Relaxed surfaces of HfZrO4 (P2/c)

Miller indices refer to the conventional cell with roughly a = 4.9 Å, b = 5.7 Å, c = 5.2 Å, beta = 89.5°. A slab's termination, or an adsorbate's site, needn't be the most stable one. Unless it was free, the lattice is the bulk crystal's, which may come from another functional.

A (010) slab (4 Hf, 16 O and 4 Zr atoms), relaxed in RPBE:
24
Lattice="4.9802 0 0 0.0356 5.3124 0 0 0 25.4271" pbc="T T F"
O 3.774 2.824 7.512
O 1.26 5.145 7.512
Zr 0.009 1.328 8.161
Hf 2.517 3.984 8.621
O 3.629 0.323 9.205
O 1.369 2.333 9.205
O 3.647 3.019 10.405
O 1.386 4.95 10.405
Hf 2.499 1.328 10.878
Zr 0.027 3.984 11.619
O 3.856 0.406 12.091
O 1.142 2.251 12.091
O 3.873 3.062 13.336
O 1.16 4.907 13.336
Zr 0.009 1.328 13.808
Hf 2.517 3.984 14.549
O 3.63 0.362 15.022
O 1.368 2.294 15.022
O 3.646 2.98 16.222
O 1.387 4.989 16.222
Hf 2.499 1.328 16.806
Zr 0.027 3.984 17.266
O 3.756 0.168 17.915
O 1.242 2.488 17.915

A (010) slab with H added as an adsorbate (1 H, 4 Hf, 16 O and 4 Zr atoms, net moment 1 μB), relaxed in RPBE with the first 15 atoms held:
25
Lattice="4.9802 0 0 0.0356 5.3124 0 0 0 25.4271" pbc="T T F"
O 3.774 2.824 6.262
O 1.26 5.145 6.262
Zr 0.009 1.328 6.911
Hf 2.517 3.984 7.371
O 3.629 0.323 7.955
O 1.369 2.333 7.955
O 3.647 3.019 9.155
O 1.386 4.95 9.155
Hf 2.499 1.328 9.628
Zr 0.027 3.984 10.369
O 3.856 0.406 10.841
O 1.142 2.251 10.841
O 3.873 3.062 12.086
O 1.16 4.907 12.086
Zr 0.009 1.328 12.558
Hf 2.497 3.96 13.323
O 3.613 0.379 13.755
O 1.361 2.271 13.781
O 3.597 3.016 15.04
O 1.428 4.928 15.035
Hf 2.568 1.275 15.441
Zr 4.915 4.104 16.131
O 3.754 0.328 16.702
O 1.228 2.325 16.727
H 1.123 2.096 17.664

A (111) slab (6 Hf, 24 O and 6 Zr atoms), relaxed in RPBE:
36
Lattice="7.2574 0 0 3.3931 6.9051 0 0 0 23.7364" pbc="T T F"
O 3.623 6.388 7.601
O 5.798 4.157 7.942
O 8.095 6.148 7.907
O 2.541 3.65 8.461
Hf 6.102 0.514 8.62
Zr 7.677 4.327 8.568
O 7.645 2.069 8.656
Hf 4.189 4.932 8.793
Zr 2.337 1.622 9.153
O 4.432 1.675 9.472
O 5.571 6.518 9.703
O 9.981 6.284 10.164
O 7.502 4.448 10.605
O 4.65 4.25 10.854
O 2.274 2.214 11.07
Zr 4.45 2.354 11.533
Hf 6.049 5.734 11.53
O 6.421 1.802 11.767
O 4.23 0.123 11.969
Hf 7.995 3.096 12.207
Zr 9.594 6.476 12.204
O 4.512 6.615 12.666
O 9.394 4.579 12.882
O 6.541 4.381 13.131
O 4.062 2.546 13.572
O 1.215 2.312 14.033
O 6.219 0.249 14.265
Zr 1.056 0.303 14.583
Hf 2.597 3.898 14.944
Hf 4.549 1.411 15.117
O 6.398 6.761 15.08
Zr 6.367 4.502 15.169
O 4.245 5.179 15.275
O 5.949 2.681 15.829
O 8.246 4.673 15.795
O 3.163 2.442 16.135

A (111) slab with H added as an adsorbate (1 H, 6 Hf, 24 O and 6 Zr atoms, net moment 1 μB), relaxed in RPBE with the first 23 atoms held:
37
Lattice="7.2574 0 0 3.3931 6.9051 0 0 0 23.7364" pbc="T T F"
O 3.623 6.388 6.351
O 5.798 4.157 6.692
O 8.095 6.148 6.657
O 2.541 3.65 7.211
Zr 7.677 4.327 7.318
Hf 6.102 0.514 7.37
O 7.645 2.069 7.406
Hf 4.189 4.932 7.543
Zr 2.337 1.622 7.903
O 4.432 1.675 8.222
O 5.571 6.518 8.453
O 9.981 6.284 8.914
O 7.502 4.448 9.355
O 4.65 4.25 9.604
O 2.274 2.214 9.82
Zr 4.45 2.354 10.283
Hf 6.049 5.734 10.28
O 6.421 1.802 10.517
O 4.23 0.123 10.719
Hf 7.995 3.096 10.957
Zr 9.594 6.476 10.954
O 4.512 6.615 11.416
O 9.394 4.579 11.632
O 6.558 4.386 11.905
O 4.056 2.508 12.383
O 1.27 2.334 12.8
O 6.14 0.264 12.981
Zr 1.111 0.293 13.413
Hf 2.59 3.94 13.595
Hf 4.687 1.337 13.854
Zr 6.377 4.557 13.925
O 4.241 5.163 14.017
O 6.48 6.797 14.024
O 8.299 4.674 14.523
O 5.853 2.772 14.655
O 3.113 2.469 15.05
H 3.426 2.848 15.886

A (111) slab with H added as an adsorbate (1 H, 6 Hf, 24 O and 6 Zr atoms, net moment 1 μB), relaxed in RPBE with the first 23 atoms held:
37
Lattice="7.2574 0 0 3.3931 6.9051 0 0 0 23.7364" pbc="T T F"
O 3.623 6.388 6.351
O 5.798 4.157 6.692
O 8.095 6.148 6.657
O 2.541 3.65 7.211
Zr 7.677 4.327 7.318
Hf 6.102 0.514 7.37
O 7.645 2.069 7.406
Hf 4.189 4.932 7.543
Zr 2.337 1.622 7.903
O 4.432 1.675 8.222
O 5.571 6.518 8.453
O 9.981 6.284 8.914
O 7.502 4.448 9.355
O 4.65 4.25 9.604
O 2.274 2.214 9.82
Zr 4.45 2.354 10.283
Hf 6.049 5.734 10.28
O 6.421 1.802 10.517
O 4.23 0.123 10.719
Hf 7.995 3.096 10.957
Zr 9.594 6.476 10.954
O 4.512 6.615 11.416
O 9.394 4.579 11.632
O 6.544 4.376 11.889
O 4.081 2.505 12.376
O 1.206 2.356 12.826
O 6.201 0.314 12.936
Zr 1.057 0.347 13.404
Hf 2.743 3.747 13.587
Zr 6.304 4.552 13.877
O 4.282 5.113 13.937
O 6.421 6.722 13.92
Hf 4.685 1.356 14.002
O 5.986 2.759 14.617
O 8.36 4.697 14.624
O 3.213 2.408 14.912
H 8.626 5.504 15.123

A (11-1) slab (6 Hf, 24 O and 6 Zr atoms), relaxed in RPBE:
36
Lattice="7.3062 0 0 -3.419 6.8923 0 0 0 23.7241" pbc="T T F"
O -0.458 5.009 7.599
O 4.632 2.801 7.935
O 2.322 4.762 7.919
O 0.641 2.294 8.445
Hf 2.745 2.924 8.578
Zr 0.944 6.038 8.614
O 2.767 0.725 8.65
Zr -1.052 3.552 8.764
Hf 0.816 0.299 9.175
O 6.045 0.352 9.463
O -2.426 5.191 9.683
O 0.436 4.932 10.179
O 2.943 3.102 10.579
O 5.783 2.902 10.858
O 0.874 0.884 11.077
Hf 6.014 1.006 11.527
Zr 4.404 4.407 11.502
O 4.04 0.478 11.771
O 2.798 5.697 11.953
Zr 2.434 1.767 12.223
Hf 0.824 5.169 12.197
O -1.342 5.29 12.647
O 1.055 3.273 12.866
O 3.895 3.072 13.145
O 6.402 1.243 13.545
O 1.958 0.984 14.041
O 0.793 5.823 14.262
Hf -1.284 5.876 14.549
Zr 0.584 2.623 14.96
Zr 5.894 0.136 15.11
Hf 4.093 3.251 15.146
O 4.071 5.449 15.074
O -1.109 3.881 15.279
O 4.516 1.412 15.805
O 2.206 3.373 15.789
O -0.01 1.166 16.126

A (11-1) slab with H added as an adsorbate (1 H, 6 Hf, 24 O and 6 Zr atoms, net moment 1 μB), relaxed in RPBE with the first 23 atoms held:
37
Lattice="7.3062 0 0 -3.419 6.8923 0 0 0 23.7241" pbc="T T F"
O -0.458 5.009 6.349
O 4.632 2.801 6.685
O 2.322 4.762 6.669
O 0.641 2.294 7.195
Hf 2.745 2.924 7.328
O 2.767 0.725 7.4
Zr 0.944 6.038 7.364
Zr -1.052 3.552 7.514
Hf 0.816 0.299 7.925
O 6.045 0.352 8.213
O -2.426 5.191 8.433
O 0.436 4.932 8.929
O 2.943 3.102 9.329
O 5.783 2.902 9.608
O 0.874 0.884 9.827
Hf 6.014 1.006 10.277
Zr 4.404 4.407 10.252
O 4.04 0.478 10.521
O 2.798 5.697 10.703
Hf 0.824 5.169 10.947
Zr 2.434 1.767 10.973
O -1.342 5.29 11.397
O 1.055 3.273 11.616
O 3.886 3.058 11.893
O 6.519 1.329 12.296
O 1.939 0.973 12.806
O 0.724 5.717 13.074
Hf -1.348 5.878 13.296
Zr 0.493 2.662 13.595
Zr 2.349 6.88 13.7
O 4.014 5.425 13.793
Hf 4.042 3.209 13.883
O -1.167 3.85 14.063
O 4.551 1.382 14.501
O 2.14 3.332 14.486
O 0.074 1.101 14.975
H -0.229 1.34 15.861
